Relaxed point defects in ZnSnIn2N4 (Pmn21)

Each is one defect in a periodic cell, named by the atoms that it adds and removes. Nearby atoms may have rearranged, and its site needn't be the most stable one. Unless it was free, the lattice is the bulk crystal's, which may come from another functional.

In in place of one N atom (In17N31Sn8Zn8, charge +4), loosely relaxed in r2SCAN:
64
Lattice="6.915 5.9987 -5.5981 6.915 -5.9987 -5.5981 -6.915 5.9987 -5.5981" pbc="T T T"
N 6.913 5.153 -14.441
In 5.125 3.962 -14.063
In 8.703 3.964 -14.065
Zn 3.48 7.012 -14.011
In 6.913 5.903 -12.344
N 3.524 0.931 -12
N 10.306 0.932 -12.002
N 3.543 6.987 -11.951
N 6.914 0.962 -11.941
N 1.767 4.178 -11.865
N 5.299 4.148 -11.809
N 8.533 4.148 -11.811
N 1.763 10.052 -11.71
In 1.921 2.135 -11.384
In 5.195 1.952 -11.2
In 8.635 1.951 -11.202
Sn 3.499 5.079 -11.173
In 1.746 7.949 -11.196
Zn 6.919 4.204 -10.529
Sn 0.001 1.123 -9.412
N 6.914 -0.882 -9.192
N -1.808 2.013 -9.179
N 1.807 2.013 -9.177
N -0.001 5.067 -9.166
N 3.458 -0.902 -9.103
N 10.371 -0.902 -9.104
N 3.461 5.073 -9.118
N 5.18 1.98 -9.033
N 8.647 1.981 -9.035
N -1.729 7.931 -9.037
N 1.726 7.932 -9.038
N 6.915 4.99 -8.788
In 5.217 -1.899 -8.42
In 8.612 -1.897 -8.419
Zn 3.432 1.014 -8.411
Sn 6.914 1.014 -8.4
In -1.71 4.037 -8.421
In 1.709 4.037 -8.421
Sn -0.001 6.972 -8.407
Zn 3.431 6.977 -8.432
In 5.069 3.984 -8.259
In 8.76 3.983 -8.258
N 3.371 0.989 -6.351
N 5.149 -1.819 -6.268
N 6.914 0.968 -6.334
N -1.71 4.073 -6.241
N 1.71 4.074 -6.242
N 6.914 -4.989 -6.104
N 5.152 4.054 -6.113
In 4.992 -3.862 -5.788
Zn 6.915 4.897 -5.764
Sn 3.417 -0.919 -5.576
Zn 6.915 -0.945 -5.599
In 5.168 1.951 -5.596
Sn -3.423 5.054 -5.564
Zn -0.001 5.052 -5.628
Sn 3.422 5.054 -5.565
In -1.751 2.085 -5.508
In 1.75 2.086 -5.506
N 3.452 -0.927 -3.52
N -1.706 1.963 -3.341
N 1.704 1.964 -3.338
Zn 3.482 0.977 -2.832
Sn -0.002 0.979 -2.694

In in place of one N atom (In17N31Sn8Zn8, charge -2), loosely relaxed in r2SCAN:
64
Lattice="6.915 5.9987 -5.5981 6.915 -5.9987 -5.5981 -6.915 5.9987 -5.5981" pbc="T T T"
N 6.913 5.092 -14.72
In 5.184 4.118 -13.939
In 8.642 4.117 -13.937
Zn 3.385 6.951 -13.935
N 1.804 4.003 -12.008
N 3.426 0.965 -11.94
N 10.401 0.966 -11.943
N 3.397 6.934 -11.894
N 6.913 0.978 -11.814
N 5.178 4.116 -11.781
N 8.652 4.116 -11.78
N 1.704 10.051 -11.798
In 5.137 2.035 -11.231
In 8.689 2.035 -11.231
Zn 6.914 5.023 -11.152
Zn -0.002 11.024 -11.157
In 1.723 2.029 -11.137
Sn 3.404 5.015 -11.138
In 1.691 7.987 -11.111
In -0.008 4.865 -9.744
N 3.444 -0.897 -9.124
N 10.383 -0.896 -9.128
N 5.135 1.977 -9.072
N 8.689 1.978 -9.072
N 3.557 5.062 -9.072
N 6.912 5.056 -9.114
N 6.914 -0.949 -8.973
N -1.827 1.814 -8.974
N 1.821 1.816 -8.973
N -1.783 8.088 -8.94
N 1.777 8.086 -8.939
In 5.089 -2.077 -8.563
In 8.74 -2.081 -8.574
Sn 6.913 1.094 -8.54
Sn -0.003 1.015 -8.393
In 5.23 4.007 -8.362
In 8.595 4.007 -8.361
Zn -3.438 6.984 -8.381
Zn 3.432 6.983 -8.384
Zn 3.524 0.953 -8.336
Sn -0.004 7.069 -8.33
In -1.884 3.91 -8.236
In 1.877 3.911 -8.244
Zn 6.924 -0.974 -6.592
N 6.914 1.057 -6.471
N 5.121 -1.989 -6.393
N 6.913 -5.044 -6.272
N -0.003 0.934 -6.324
N 3.514 0.936 -6.295
N 5.208 4.053 -6.201
N -1.771 4.029 -6.056
N 1.765 4.031 -6.064
In -1.751 1.91 -5.585
In 1.747 1.911 -5.59
Zn -0.003 5.014 -5.577
Sn -3.517 5.064 -5.57
Sn 3.512 5.064 -5.575
In 5.188 -3.972 -5.538
Sn 3.509 -0.983 -5.535
In 5.221 1.988 -5.514
N 3.352 -0.936 -3.47
N -1.723 1.858 -3.439
N 1.717 1.855 -3.445
Sn -0.003 0.955 -2.742

In in place of one N atom (In17N31Sn8Zn8, charge +3, atomic moments summing to 0.7 μB), relaxed in r2SCAN:
64
Lattice="6.915 5.9987 -5.5981 6.915 -5.9987 -5.5981 -6.915 5.9987 -5.5981" pbc="T T T"
N 6.913 5.059 -14.732
In 5.205 4.045 -13.957
In 8.621 4.045 -13.957
Zn 3.405 6.969 -13.949
N 6.914 0.948 -11.89
N 3.457 0.956 -11.934
N 10.37 0.956 -11.934
N 3.429 6.955 -11.909
N 1.635 4.086 -11.757
N 5.155 4.096 -11.795
N 8.671 4.096 -11.795
N 1.735 10.082 -11.818
In 1.739 1.947 -11.183
In 5.161 2.024 -11.231
In 8.666 2.025 -11.231
Sn 3.428 5.045 -11.162
Zn 6.913 5.019 -11.176
In 1.726 8.03 -11.171
Zn -0.002 11.002 -11.173
In -0.004 4.506 -10.035
N 3.439 -0.916 -9.074
N 10.387 -0.916 -9.073
N 5.117 2.023 -9.068
N 8.708 2.022 -9.067
N 3.401 5.065 -9.082
N 6.913 5.08 -9.139
N 6.913 -0.885 -8.958
N -1.759 1.874 -9.003
N 1.754 1.874 -9.003
N -1.739 7.985 -8.996
N 1.735 7.985 -8.996
Sn 6.912 1.198 -8.551
In 5.111 -2.049 -8.496
In 8.715 -2.05 -8.497
Sn -0.002 0.953 -8.358
Zn 3.505 0.97 -8.35
In 5.198 4.072 -8.383
In 8.628 4.072 -8.384
Zn -3.418 6.989 -8.369
Sn -0.001 6.998 -8.387
Zn 3.414 6.989 -8.369
In -1.978 3.806 -8.152
In 1.974 3.807 -8.153
Zn 6.915 -0.813 -6.812
N 6.913 1.113 -6.451
N 6.913 -5.062 -6.273
N -0.002 0.943 -6.297
N 3.483 0.957 -6.31
N 5.277 -1.912 -6.159
N 5.176 4.084 -6.219
N -1.739 4.043 -6.069
N 1.736 4.043 -6.069
In 5.173 -4.051 -5.585
Sn 3.483 -0.953 -5.564
In 5.185 2.031 -5.572
In -1.734 1.915 -5.53
In 1.731 1.915 -5.53
Zn -0.002 5.041 -5.548
Sn -3.496 5.067 -5.538
Sn 3.493 5.068 -5.537
N 3.51 -0.934 -3.484
N -1.741 1.897 -3.374
N 1.737 1.896 -3.374
Sn -0.002 0.967 -2.734

In in place of one Zn atom (In17N32Sn8Zn7, charge +1), loosely relaxed in r2SCAN:
64
Lattice="6.915 5.9987 -5.5981 6.915 -5.9987 -5.5981 -6.915 5.9987 -5.5981" pbc="T T T"
N 6.917 5.058 -14.756
In 5.197 4.02 -14.003
In 8.636 4.02 -14.003
N 3.473 0.94 -11.956
N 10.361 0.94 -11.956
N 6.917 0.936 -11.895
N 1.792 4.014 -11.858
N 3.452 6.94 -11.947
N 5.201 4.054 -11.833
N 8.634 4.054 -11.833
N 1.734 10.07 -11.83
In 1.75 1.942 -11.193
In 5.182 1.992 -11.199
In 8.652 1.992 -11.2
Sn 3.498 5.03 -11.192
Zn 6.917 5.007 -11.201
In 1.758 8.02 -11.192
N 6.916 5.057 -9.153
N 3.451 -0.932 -9.124
N 6.916 -0.946 -9.11
N 10.382 -0.932 -9.125
N 0.001 5.05 -9.068
N 3.452 5.057 -9.125
N -1.727 1.944 -9.026
N 1.729 1.944 -9.026
N 5.181 1.953 -9.03
N 8.654 1.953 -9.03
N -1.723 7.942 -9.025
N 1.726 7.941 -9.025
In 5.168 -2.005 -8.448
In 8.664 -2.004 -8.448
Sn 0.001 0.97 -8.397
Zn 3.463 0.99 -8.398
Sn 6.917 0.998 -8.434
Zn 10.371 0.989 -8.399
In -1.751 3.994 -8.362
In 1.754 3.994 -8.363
In 5.195 4.022 -8.4
In 8.638 4.022 -8.401
Sn 0.002 6.998 -8.36
Zn 3.454 6.984 -8.404
N 6.916 -5.052 -6.326
N 5.126 -1.984 -6.259
N 0.002 0.931 -6.329
N 3.468 0.942 -6.348
N 6.917 1.016 -6.348
N -1.725 4.048 -6.203
N 1.73 4.048 -6.203
N 5.186 4.071 -6.232
In 5.168 -4.056 -5.595
Sn 3.421 -0.968 -5.593
In 6.917 -0.996 -5.615
In -1.724 1.972 -5.604
In 1.728 1.972 -5.603
In 5.161 2.022 -5.593
Sn -3.452 5.031 -5.596
Zn 0.002 5.005 -5.587
Sn 3.457 5.031 -5.595
Zn 6.917 5.014 -5.606
N 3.466 -0.941 -3.526
N -1.731 1.927 -3.434
N 1.734 1.929 -3.435
Sn 0.002 0.972 -2.8
Zn 3.465 0.987 -2.806

In in place of one Sn atom (In17N32Sn7Zn8, charge -1), relaxed in r2SCAN:
64
Lattice="6.915 5.9987 -5.5981 6.915 -5.9987 -5.5981 -6.915 5.9987 -5.5981" pbc="T T T"
N 6.914 4.987 -14.783
In 5.203 4.021 -14.002
In 8.624 4.021 -14.001
N 3.454 0.942 -11.951
N 10.375 0.942 -11.951
N 6.915 0.943 -11.924
N 3.453 6.946 -11.948
N 5.18 4.05 -11.823
N 1.727 4.061 -11.833
N 8.649 4.05 -11.823
N 1.738 10.048 -11.838
In 1.727 1.986 -11.184
In 5.177 1.982 -11.201
In 8.652 1.982 -11.201
Sn 3.455 5.03 -11.197
Zn 6.912 5.019 -11.19
In 1.734 7.986 -11.193
N 3.456 -0.94 -9.122
N 6.914 -0.943 -9.149
N 10.371 -0.94 -9.122
N 6.914 5.043 -9.131
N -0.001 5.056 -9.145
N 3.463 5.073 -9.127
N 5.195 1.938 -9.03
N 8.633 1.938 -9.03
N -1.793 1.975 -9.044
N 1.789 1.975 -9.044
N -1.736 7.934 -9.023
N 1.734 7.934 -9.023
In 5.186 -1.984 -8.402
In 8.642 -1.984 -8.402
In -0.002 0.966 -8.396
Zn 3.445 1.002 -8.408
Sn 6.914 0.972 -8.394
Zn 10.38 1.003 -8.408
In -1.732 4.004 -8.409
In 1.73 4.004 -8.409
In 5.18 4.008 -8.407
In 8.647 4.008 -8.407
Sn -0.001 6.972 -8.399
Zn 3.463 6.991 -8.401
N 6.915 -5.06 -6.334
N 3.46 0.947 -6.35
N 6.914 0.944 -6.32
N 5.187 -1.938 -6.235
N -0.001 0.928 -6.248
N 5.176 4.049 -6.239
N -1.731 4.061 -6.228
N 1.73 4.061 -6.229
In 5.187 -4.013 -5.585
Sn 3.458 -0.969 -5.599
Zn 6.914 -0.989 -5.599
In -1.721 1.982 -5.611
In 1.719 1.982 -5.611
In 5.18 1.987 -5.595
Sn -3.459 5.028 -5.595
Zn -0.001 5.009 -5.607
Sn 3.458 5.028 -5.596
Zn 6.915 5.004 -5.599
N 3.45 -0.926 -3.529
N -1.732 1.951 -3.425
N 1.73 1.951 -3.425
Sn -0.001 0.973 -2.811
Zn 3.45 0.992 -2.802
